Relaxed structures from a DFT study of Ni on Y's site in Y2O3 (Ia-3)

They can include metastable forms and reference structures, such as a clean host or a free molecule. Learned potentials proposed many of the starting structures, and made any amorphous part.

A periodic cell (NiO96Y63, charge +1), relaxed in HSEsol:
160
Lattice="0 -10.511 -10.511 10.511 0 10.511 -10.511 -10.511 0" pbc="T T T"
O -1.504 -11.779 -9.361
O -4.082 -14.176 -9.254
O -6.513 -16.941 -8.92
Y -7.883 -18.395 -7.884
Y -4.909 -15.77 -7.889
Y -2.628 -13.14 -7.884
Y -0.319 -10.535 -7.838
O -6.516 -14.618 -6.85
O -3.994 -11.667 -6.854
O 1.255 -9.342 -6.852
O -6.406 -19.519 -6.522
O -4.112 -17.363 -6.522
O -1.17 -12.109 -6.511
O -8.912 -17.029 -6.411
O -3.661 -14.503 -6.418
O -1.583 -9.264 -6.409
Y -5.258 -13.139 -5.602
Y -0.008 -7.871 -5.599
Y -2.63 -16.106 -5.258
Y -7.885 -15.418 -5.255
Y 2.583 -10.194 -5.279
Y -2.641 -10.855 -5.248
Y -5.261 -18.415 -4.92
Y 0.023 -13.094 -4.937
O -3.672 -19.762 -4.099
O -6.849 -17.037 -4.109
O -1.575 -14.49 -4.127
O 1.597 -11.767 -4.086
O -3.672 -9.255 -4.097
O -1.157 -17.351 -3.995
O -6.413 -14.166 -3.991
O -4.112 -12.103 -3.984
O 1.153 -8.929 -4.007
O -1.159 -6.84 -3.998
O 1.267 -14.617 -3.752
O -4.001 -16.924 -3.67
O -9.249 -14.602 -3.659
O -1.249 -11.665 -3.672
O 3.977 -9.383 -3.681
Y -2.63 -18.393 -2.626
Y -5.601 -15.773 -2.639
Y -0.335 -15.762 -2.647
Y -7.886 -13.137 -2.625
Y -2.629 -13.139 -2.627
Y 2.628 -13.14 -2.628
Y -4.923 -10.515 -2.606
Y 0.343 -10.504 -2.615
Y 5.594 -10.515 -2.626
Y -2.628 -7.884 -2.628
Y 2.626 -7.883 -2.627
Y -0.341 -5.251 -2.627
O -1.261 -19.866 -1.583
O 1.266 -16.911 -1.596
O -4.009 -14.612 -1.581
O 3.991 -11.675 -1.595
O -1.257 -9.353 -1.584
O 1.275 -6.383 -1.572
O -6.525 -11.66 -1.502
O -1.146 -14.174 -1.269
O 1.155 -12.111 -1.262
O -4.101 -8.926 -1.259
O 6.412 -8.926 -1.255
O -1.586 -17.023 -1.157
O -6.855 -14.51 -1.168
O 3.664 -14.511 -1.173
O -9.367 -12.111 -1.203
O 4.1 -6.837 -1.246
O -1.586 -6.515 -1.155
O -1.124 -3.66 -1.238
O -3.683 -11.787 -1.126
O 6.851 -11.778 -1.144
O 1.591 -9.241 -1.144
Y 0.003 -18.393 -0.339
Y -5.281 -13.183 -0.316
Y 5.258 -13.146 -0.347
Y 0.003 -7.863 -0.333
Y 2.633 -16.114 -0.003
Y -2.617 -15.422 -0.006
Y 2.627 -10.859 0.002
Y -2.628 -10.171 0.005
Y 7.902 -10.177 0.005
Y 2.67 -5.573 0.025
Y -2.611 -4.913 -0.001
Y -7.918 -10.925 0.055
Y 0 -13.138 0.349
Y -5.255 -7.901 0.343
Y 5.261 -7.895 0.345
Y 0.052 -2.661 0.415
O 1.594 -14.507 1.149
O -6.857 -9.307 1.147
O -3.662 -6.526 1.144
O -1.597 -11.774 1.165
O 3.654 -9.248 1.157
O 6.836 -6.503 1.155
O 1.163 -17.362 1.264
O -4.088 -14.168 1.257
O 4.106 -12.106 1.26
O -1.146 -8.914 1.268
O 9.382 -8.937 1.278
O 1.148 -6.758 1.269
O -6.611 -12.337 1.391
O 1.826 -3.865 1.355
O -1.264 -14.61 1.601
O 1.258 -11.659 1.597
O -4.017 -9.388 1.596
O 6.524 -9.366 1.593
O 3.998 -6.424 1.599
O -1.205 -4.11 1.601
O 1.388 -1.354 1.828
Y 0.346 -15.765 2.628
Y -2.63 -13.137 2.63
Y 2.626 -13.139 2.629
Y -5.67 -10.564 2.595
Y -0.349 -10.507 2.636
Y 4.906 -10.512 2.629
Y -2.629 -7.883 2.629
Y 2.625 -7.882 2.63
Y 7.882 -7.883 2.629
Y 5.571 -5.231 2.585
Ni 2.626 -2.628 2.629
Y 0.412 -5.202 2.662
O 3.864 -3.902 3.429
O -4.053 -11.657 3.657
O 1.255 -9.336 3.666
O -1.241 -6.378 3.661
O 9.239 -6.4 3.665
O 1.353 -3.429 3.867
O 3.427 -1.39 3.903
O 1.147 -14.171 3.997
O -1.176 -12.101 4.001
O 4.09 -8.915 3.993
O 6.381 -6.829 3.98
O 3.659 -11.77 4.108
O -1.596 -9.241 4.113
O 1.598 -6.459 4.111
O 6.757 -3.988 4.107
Y 5.2 -2.594 4.843
Y -0.003 -7.866 4.914
Y 2.66 -4.842 5.203
Y -2.647 -10.853 5.259
Y 2.62 -10.163 5.26
Y 7.862 -5.589 5.252
Y -0.005 -13.131 5.604
Y 5.25 -7.884 5.596
O 1.589 -11.767 6.431
O 3.659 -6.495 6.379
O 8.913 -3.988 6.401
O 1.142 -8.916 6.527
O 4.109 -3.655 6.46
O 6.377 -1.595 6.496
O 6.514 -6.411 6.841
O -1.272 -11.654 6.851
O 3.987 -9.366 6.853
Y 0.341 -10.509 7.902
Y 2.626 -7.883 7.884
Y 4.912 -5.258 7.867
Y 7.882 -2.628 7.884
O 6.524 -4.112 8.917
O 4.111 -6.85 9.242
O 1.594 -9.272 9.39

A periodic cell (NiO96Y63, net moment 1 μB), relaxed in HSEsol:
160
Lattice="0 -10.511 -10.511 10.511 0 10.511 -10.511 -10.511 0" pbc="T T T"
O -1.501 -11.781 -9.356
O -4.077 -14.165 -9.25
O -6.509 -16.914 -8.922
Y -7.874 -18.387 -7.882
Y -4.9 -15.764 -7.888
Y -2.606 -13.141 -7.878
Y -0.3 -10.54 -7.846
O -6.512 -14.617 -6.852
O -3.988 -11.67 -6.858
O 1.259 -9.332 -6.853
O -6.415 -19.489 -6.517
O -4.114 -17.363 -6.52
O -1.164 -12.093 -6.503
O -8.919 -17.019 -6.409
O -3.65 -14.506 -6.413
O -1.578 -9.256 -6.411
Y -5.249 -13.142 -5.604
Y -0.005 -7.869 -5.601
Y -2.626 -16.117 -5.25
Y -7.881 -15.419 -5.257
Y -2.631 -10.851 -5.252
Y 2.592 -10.2 -5.293
Y -5.263 -18.417 -4.919
Y 0.008 -13.133 -4.916
O -3.67 -19.768 -4.097
O -6.849 -17.037 -4.109
O -1.592 -14.507 -4.102
O 1.595 -11.769 -4.088
O -3.669 -9.24 -4.111
O -1.153 -17.363 -3.987
O -6.405 -14.177 -3.997
O -4.107 -12.101 -3.997
O 1.152 -8.924 -4.008
O -1.161 -6.834 -4.002
O -3.999 -16.936 -3.666
O -9.251 -14.61 -3.671
O 1.265 -14.616 -3.658
O -1.268 -11.649 -3.655
O 3.979 -9.386 -3.678
Y -2.628 -18.402 -2.621
Y -5.598 -15.774 -2.631
Y -0.342 -15.769 -2.626
Y -7.879 -13.141 -2.63
Y -2.628 -13.139 -2.627
Y 2.622 -13.136 -2.625
Y -4.914 -10.509 -2.628
Y 0.341 -10.503 -2.623
Y 5.594 -10.519 -2.626
Y -2.629 -7.875 -2.633
Y 2.627 -7.883 -2.627
Y -0.34 -5.248 -2.629
O -1.257 -19.877 -1.58
O 1.263 -16.923 -1.587
O -3.989 -14.629 -1.6
O -6.521 -11.662 -1.596
O 3.994 -11.667 -1.583
O -1.258 -9.342 -1.589
O 1.275 -6.38 -1.576
O -1.149 -14.176 -1.257
O 1.148 -12.101 -1.257
O -4.103 -8.914 -1.268
O 6.415 -8.932 -1.253
O -6.852 -14.508 -1.166
O 3.668 -14.505 -1.166
O -9.346 -12.117 -1.205
O -3.665 -11.77 -1.152
O 4.102 -6.843 -1.247
O -1.586 -6.509 -1.157
O -1.117 -3.654 -1.243
O -1.588 -17.037 -1.143
O 6.854 -11.779 -1.142
O 1.592 -9.24 -1.146
Y 0.011 -18.404 -0.335
Y -5.265 -13.144 -0.339
Y 5.26 -13.145 -0.344
Y 0.007 -7.86 -0.336
Y 2.631 -16.109 -0.005
Y -2.626 -15.427 -0.002
Y -7.86 -10.919 0.045
Y 2.625 -10.858 0.003
Y -2.631 -10.161 -0.004
Y 7.907 -10.183 0.011
Y 2.662 -5.567 0.038
Y -2.603 -4.902 -0.001
Y -0.007 -13.136 0.349
Y -5.253 -7.88 0.338
Y 5.259 -7.897 0.347
Y 0.086 -2.66 0.426
O 1.591 -14.503 1.147
O -6.862 -9.246 1.138
O -3.654 -6.512 1.147
O -4.093 -14.184 1.249
O -6.391 -12.125 1.233
O -1.606 -11.771 1.159
O 3.662 -9.258 1.154
O 6.832 -6.51 1.156
O 1.159 -17.354 1.266
O 4.104 -12.11 1.263
O -1.143 -8.914 1.266
O 9.384 -8.94 1.279
O 1.159 -6.789 1.263
O 1.803 -3.888 1.354
O -1.268 -14.607 1.604
O 1.255 -11.661 1.598
O -4.004 -9.362 1.583
O 6.527 -9.37 1.595
O 3.995 -6.434 1.599
O -1.21 -4.112 1.595
O 1.407 -1.324 1.791
Y 0.343 -15.761 2.627
Y -2.651 -13.136 2.623
Y 2.627 -13.139 2.628
Y -5.648 -10.549 2.57
Y -0.357 -10.514 2.634
Y 4.911 -10.516 2.629
Y -2.628 -7.883 2.628
Y 2.617 -7.891 2.628
Y 7.883 -7.883 2.628
Y 5.554 -5.226 2.591
Ni 2.627 -2.628 2.629
Y 0.391 -5.217 2.686
O 3.847 -3.932 3.466
O -4.047 -11.655 3.661
O 1.252 -9.364 3.668
O -1.252 -6.404 3.673
O 9.238 -6.397 3.662
O 3.451 -1.368 3.903
O 1.15 -14.167 3.994
O -1.18 -12.112 3.996
O 4.095 -8.923 3.991
O 6.381 -6.827 3.977
O 1.135 -3.641 4.023
O 3.664 -11.775 4.109
O -1.603 -9.255 4.109
O 1.605 -6.521 4.118
O 6.755 -3.985 4.101
Y 5.168 -2.595 4.83
Y -0.004 -7.887 4.919
Y 7.858 -5.583 5.245
Y 2.604 -4.848 5.211
Y -2.653 -10.865 5.258
Y 2.623 -10.168 5.261
Y -0.006 -13.133 5.6
Y 5.243 -7.874 5.591
O 1.586 -11.773 6.422
O 3.654 -6.497 6.388
O 8.911 -3.987 6.399
O 1.145 -8.928 6.529
O 4.089 -3.65 6.462
O 6.371 -1.601 6.499
O 3.991 -9.355 6.843
O 6.511 -6.4 6.837
O -1.269 -11.657 6.851
Y 0.352 -10.52 7.91
Y 2.627 -7.883 7.884
Y 4.902 -5.247 7.857
Y 7.883 -2.628 7.884
O 6.524 -4.109 8.916
O 4.109 -6.839 9.238
O 1.6 -9.269 9.38

A periodic cell (NiO96Y63, charge -1, net moment 2 μB), relaxed in HSEsol:
160
Lattice="0 -10.511 -10.511 10.511 0 10.511 -10.511 -10.511 0" pbc="T T T"
O -1.585 -11.774 -9.351
O -4.103 -14.172 -9.25
O -6.517 -16.92 -8.916
Y -7.884 -18.4 -7.879
Y -4.908 -15.768 -7.886
Y -2.622 -13.135 -7.882
Y -0.317 -10.537 -7.875
O -6.518 -14.616 -6.851
O -4.001 -11.662 -6.846
O 1.253 -9.34 -6.841
O -6.416 -19.438 -6.519
O -4.106 -17.358 -6.519
O -1.171 -12.097 -6.509
O -8.921 -17.021 -6.406
O -3.667 -14.505 -6.407
O -1.596 -9.244 -6.398
Y -5.256 -13.139 -5.601
Y -0.004 -7.881 -5.595
Y -2.62 -16.11 -5.261
Y -7.884 -15.421 -5.255
Y -2.63 -10.851 -5.252
Y 2.62 -10.195 -5.281
Y -5.262 -18.405 -4.919
Y 0.025 -13.131 -4.939
O -3.665 -19.763 -4.108
O -6.849 -17.031 -4.11
O -1.587 -14.5 -4.113
O 1.585 -11.764 -4.084
O -3.671 -9.246 -4.097
O -1.148 -17.357 -3.997
O -6.407 -14.176 -4
O -4.111 -12.103 -3.991
O 1.142 -8.915 -3.989
O -1.159 -6.84 -3.991
O -3.991 -16.924 -3.67
O -9.251 -14.614 -3.666
O 1.263 -14.607 -3.671
O -1.267 -11.653 -3.66
O 3.989 -9.369 -3.669
Y -2.625 -18.397 -2.631
Y -5.596 -15.77 -2.629
Y -0.337 -15.761 -2.638
Y -7.88 -13.139 -2.621
Y -2.628 -13.139 -2.627
Y 2.623 -13.138 -2.634
Y -4.919 -10.516 -2.617
Y 0.34 -10.507 -2.626
Y 5.598 -10.517 -2.635
Y -2.632 -7.88 -2.624
Y 2.627 -7.883 -2.627
Y -0.344 -5.249 -2.62
O -1.259 -19.875 -1.591
O 1.263 -16.917 -1.591
O -3.99 -14.624 -1.595
O -6.52 -11.67 -1.584
O 3.994 -11.663 -1.588
O -1.265 -9.353 -1.585
O 1.265 -6.397 -1.586
O -1.146 -14.174 -1.264
O -9.36 -12.117 -1.251
O 1.151 -12.101 -1.255
O -4.109 -8.92 -1.258
O 6.413 -8.926 -1.264
O 4.112 -6.851 -1.266
O -1.143 -3.66 -1.25
O -1.586 -17.031 -1.158
O -6.842 -14.513 -1.171
O 3.661 -14.505 -1.153
O 6.846 -11.775 -1.15
O -3.67 -11.777 -1.142
O 1.592 -9.247 -1.145
O -1.592 -6.514 -1.147
Y 0.006 -18.402 -0.343
Y -5.282 -13.146 -0.316
Y 5.256 -13.142 -0.347
Y 0.005 -7.873 -0.336
Y 2.63 -16.114 -0.001
Y -2.626 -15.426 -0.003
Y 2.628 -10.856 0
Y -2.636 -10.167 0.007
Y 7.893 -10.174 0.006
Y 2.634 -5.571 0.026
Y -2.614 -4.902 0.005
Y -7.896 -10.913 0.06
Y -0.001 -13.138 0.346
Y 5.258 -7.885 0.34
Y -5.261 -7.897 0.354
Y 0.059 -2.64 0.403
O -3.664 -6.517 1.15
O 6.851 -6.522 1.143
O 1.596 -14.504 1.151
O -1.589 -11.772 1.152
O -6.862 -9.259 1.152
O 3.665 -9.256 1.152
O 1.645 -3.977 1.185
O 1.151 -17.355 1.261
O -4.085 -14.181 1.254
O -6.441 -12.157 1.278
O 4.105 -12.107 1.262
O -1.151 -8.919 1.264
O 9.369 -8.925 1.266
O 1.159 -6.839 1.264
O -1.256 -14.615 1.591
O 1.261 -11.661 1.597
O -4.005 -9.369 1.595
O 6.519 -9.365 1.593
O 4.001 -6.426 1.586
O -1.252 -4.103 1.606
O 1.277 -1.185 1.646
Y 0.345 -15.767 2.628
Y -2.634 -13.142 2.627
Y 2.627 -13.139 2.628
Y -5.658 -10.571 2.616
Y -0.348 -10.51 2.631
Y 4.91 -10.51 2.628
Y -2.628 -7.883 2.628
Y 2.628 -7.877 2.624
Y 7.883 -7.883 2.628
Y 0.402 -5.195 2.64
Y 5.571 -5.23 2.621
Ni 2.627 -2.628 2.628
O -4.004 -11.663 3.65
O 3.977 -4.07 3.61
O 1.26 -9.357 3.662
O -1.251 -6.398 3.661
O 9.246 -6.401 3.663
O 1.15 -14.17 3.994
O -1.154 -12.105 3.995
O 4.103 -8.922 3.995
O 6.397 -6.842 3.99
O 1.185 -3.61 3.978
O 3.659 -11.773 4.106
O -1.593 -9.249 4.106
O 1.605 -6.507 4.104
O 6.839 -3.992 4.096
O 3.609 -1.278 4.071
Y 0.004 -7.869 4.902
Y 5.195 -2.616 4.854
Y 2.639 -4.853 5.196
Y -2.642 -10.865 5.251
Y 2.624 -10.163 5.257
Y 7.872 -5.592 5.25
Y -0.002 -13.135 5.604
Y 5.249 -7.875 5.599
O 1.594 -11.772 6.409
O 3.66 -6.506 6.398
O 8.919 -3.991 6.406
O 1.149 -8.919 6.518
O 4.103 -3.649 6.508
O 6.397 -1.595 6.506
O -1.262 -11.66 6.848
O 3.991 -9.36 6.847
O 6.513 -6.402 6.847
Y 0.353 -10.516 7.897
Y 2.627 -7.883 7.884
Y 4.901 -5.25 7.87
Y 7.883 -2.628 7.884
O 6.517 -4.106 8.919
O 4.106 -6.847 9.249
O 1.595 -9.26 9.369
